Relaxed structures: P21/c ZrO2(11-1) on Pn-3m SiC2N4(100)

2 cells of ZrO2(11-1) on 2 of SiC2N4(100), with [101] along [010]; the film is strained by +1.4% and −2.3% in the plane and +0.6% along its normal. The learned potential PET-MAD placed the film on the substrate, for up to three pairs of terminations. DFT then relaxed up to 6 Å on each side of the interface, with the rest of the substrate held and the rest of the film rigid, and the same atoms of each slab alone.

The strained slab of P21/c ZrO2(11-1) alone (96 O and 48 Zr atoms), relaxed in r2SCAN+rVV10:
144
Lattice="6.6394 0 0 0 13.2788 0 0 0 32" pbc="T T F"
O 2.975 0.071 6.81
O 6.295 6.71 6.81
O 5.92 0.974 7.248
O 2.601 7.614 7.248
O 4.514 4.368 7.353
O 1.194 11.007 7.354
Zr 1.212 0.014 7.69
O 1.44 2.183 7.669
Zr 4.532 6.653 7.69
O 4.759 8.823 7.669
Zr 6.103 2.954 7.97
Zr 2.783 9.593 7.97
O 0.811 4.574 8.051
O 4.131 11.214 8.052
Zr 4.319 0.028 8.265
Zr 2.735 3.679 8.253
Zr 0.999 6.668 8.265
Zr 6.055 10.319 8.253
O 4.161 2.201 8.759
O 0.841 8.84 8.759
O 2.932 5.691 8.962
O 6.252 12.33 8.962
O 5.687 6.616 9.321
O 2.367 13.256 9.321
O 6.366 2.615 9.945
O 3.046 9.254 9.945
O 2.474 3.405 10.341
O 5.794 10.044 10.341
O 4.565 0.251 10.57
O 1.246 6.89 10.57
Zr 4.401 2.458 10.878
Zr 1.082 9.097 10.878
O 4.663 4.545 10.975
O 1.344 11.185 10.975
Zr 2.731 5.483 11.127
Zr 6.051 12.123 11.127
Zr 5.947 6.131 11.309
Zr 2.627 12.771 11.309
O 0.696 0.411 11.494
O 4.016 7.051 11.494
Zr 0.979 2.465 11.594
Zr 4.299 9.104 11.594
O 0.779 4.685 11.887
O 4.099 11.324 11.887
O 2.894 1.544 12.1
O 6.214 8.184 12.1
O 5.679 2.383 12.475
O 2.36 9.022 12.475
O 2.958 5.014 13.152
O 6.278 11.653 13.152
O 5.725 5.87 13.538
O 2.405 12.509 13.538
O 1.21 2.693 13.736
O 4.53 9.332 13.736
Zr 1.008 4.93 14.049
Zr 4.328 11.569 14.049
O 4.598 0.354 14.171
O 1.278 6.994 14.171
Zr 2.671 1.247 14.33
Zr 5.991 7.887 14.33
Zr 5.883 1.951 14.481
Zr 2.563 8.59 14.481
O 3.955 2.844 14.643
O 0.635 9.483 14.643
Zr 4.225 4.906 14.762
Zr 0.906 11.545 14.762
O 0.702 0.504 15.075
O 4.022 7.143 15.075
O 6.148 3.97 15.273
O 2.828 10.61 15.273
O 2.275 4.826 15.662
O 5.595 11.466 15.662
O 2.873 0.818 16.338
O 6.193 7.457 16.338
O 5.641 1.674 16.725
O 2.321 8.313 16.725
O 4.445 5.137 16.923
O 1.126 11.776 16.923
Zr 0.924 0.734 17.235
Zr 4.243 7.373 17.235
O 1.194 2.798 17.358
O 4.513 9.437 17.358
Zr 5.906 3.691 17.516
Zr 2.586 10.33 17.516
Zr 2.478 4.394 17.668
Zr 5.798 11.034 17.668
O 0.55 5.287 17.829
O 3.87 11.927 17.829
Zr 4.141 0.71 17.949
Zr 0.821 7.349 17.949
O 3.938 2.947 18.261
O 0.618 9.587 18.261
O 2.743 6.414 18.459
O 6.063 13.053 18.459
O 2.19 0.631 18.848
O 5.51 7.27 18.848
O 6.108 3.261 19.524
O 2.789 9.901 19.524
O 2.236 4.118 19.911
O 5.556 10.757 19.911
O 4.365 0.956 20.106
O 1.046 7.596 20.106
Zr 4.163 3.183 20.406
Zr 0.844 9.822 20.406
O 4.444 5.232 20.502
O 1.124 11.871 20.502
Zr 2.514 6.153 20.694
Zr 5.834 12.792 20.694
Zr 2.414 0.164 20.875
Zr 5.734 6.803 20.875
O 0.486 1.098 21.022
O 3.806 7.738 21.022
Zr 0.741 3.183 21.125
Zr 4.061 9.822 21.125
O 0.577 5.403 21.448
O 3.896 12.042 21.448
O 2.673 2.239 21.654
O 5.993 8.879 21.654
O 5.421 3.026 22.055
O 2.101 9.665 22.055
O 2.78 5.668 22.683
O 6.099 12.308 22.683
O 5.525 6.599 23.044
O 2.205 13.238 23.044
O 0.988 3.447 23.239
O 4.308 10.086 23.239
Zr 2.404 1.963 23.745
Zr 0.814 5.617 23.734
Zr 5.723 8.602 23.745
Zr 4.134 12.256 23.734
O 4.338 1.064 23.946
O 1.018 7.704 23.946
Zr 5.683 2.687 24.027
Zr 2.364 9.326 24.027
O 3.7 3.454 24.341
Zr 3.922 5.622 24.317
O 0.38 10.094 24.341
Zr 0.602 12.262 24.317
O 0.628 1.288 24.66
O 5.858 4.664 24.75
O 3.948 7.927 24.66
O 2.539 11.303 24.75
O 2.17 5.565 25.198
O 5.49 12.204 25.198
